Relaxed structures: R-3m Sb2Te3(0001) on P42/mnm GeO2(100)

4 cells of Sb2Te3(0001) on 5 of GeO2(100), with [1-210] along [010]; the film is strained by +2.7% and −3.1% in the plane and +0.2% along its normal. The learned potential PET-MAD placed the film on the substrate, for up to three pairs of terminations. DFT then relaxed up to 6 Å on each side of the interface, with the rest of the substrate held and the rest of the film rigid, and the same atoms of each slab alone.

The strained slab of R-3m Sb2Te3(0001) alone (24 Sb and 36 Te atoms), relaxed in r2SCAN+rVV10:
60
Lattice="0 4.3996 0 -14.3764 0 0 0 0 43.2" pbc="T T F"
Te -7.915 2.127 7.536
Te -0.726 2.127 7.536
Te -11.509 4.327 7.536
Te -4.32 4.327 7.536
Sb -12.656 2.131 9.23
Sb -5.468 2.131 9.23
Sb -9.062 4.331 9.23
Sb -1.874 4.331 9.23
Te -10.198 2.13 11.206
Te -3.01 2.13 11.206
Te -13.793 4.33 11.206
Te -6.604 4.33 11.206
Sb -7.715 2.127 13.177
Sb -0.526 2.127 13.177
Sb -11.309 4.327 13.177
Sb -4.121 4.327 13.177
Te -12.481 2.13 14.879
Te -5.293 2.13 14.879
Te -8.887 4.329 14.879
Te -1.699 4.329 14.879
Te -10.204 2.13 17.921
Te -3.016 2.13 17.921
Te -13.798 4.33 17.921
Te -6.61 4.33 17.921
Sb -7.776 2.129 19.622
Sb -0.587 2.129 19.622
Sb -11.37 4.329 19.622
Sb -4.182 4.329 19.622
Te -12.541 2.13 21.601
Te -5.353 2.13 21.601
Te -8.947 4.33 21.601
Te -1.759 4.33 21.601
Sb -10.111 2.127 23.579
Sb -2.923 2.127 23.579
Sb -13.705 4.327 23.579
Sb -6.517 4.327 23.579
Te -7.689 2.13 25.282
Te -0.501 2.13 25.282
Te -11.283 4.329 25.282
Te -4.095 4.329 25.282
Te -12.6 2.13 28.324
Te -5.412 2.13 28.324
Te -9.006 4.33 28.324
Te -1.818 4.33 28.324
Sb -10.172 2.129 30.024
Sb -2.984 2.129 30.024
Sb -13.766 4.329 30.024
Sb -6.578 4.329 30.024
Te -7.703 2.131 31.993
Te -0.515 2.131 31.993
Te -11.297 4.331 31.993
Te -4.109 4.331 31.993
Sb -12.425 2.129 33.969
Sb -5.237 2.129 33.969
Sb -8.831 4.329 33.969
Sb -1.643 4.329 33.969
Te -9.983 2.132 35.664
Te -2.795 2.132 35.664
Te -13.577 4.331 35.664
Te -6.389 4.331 35.664
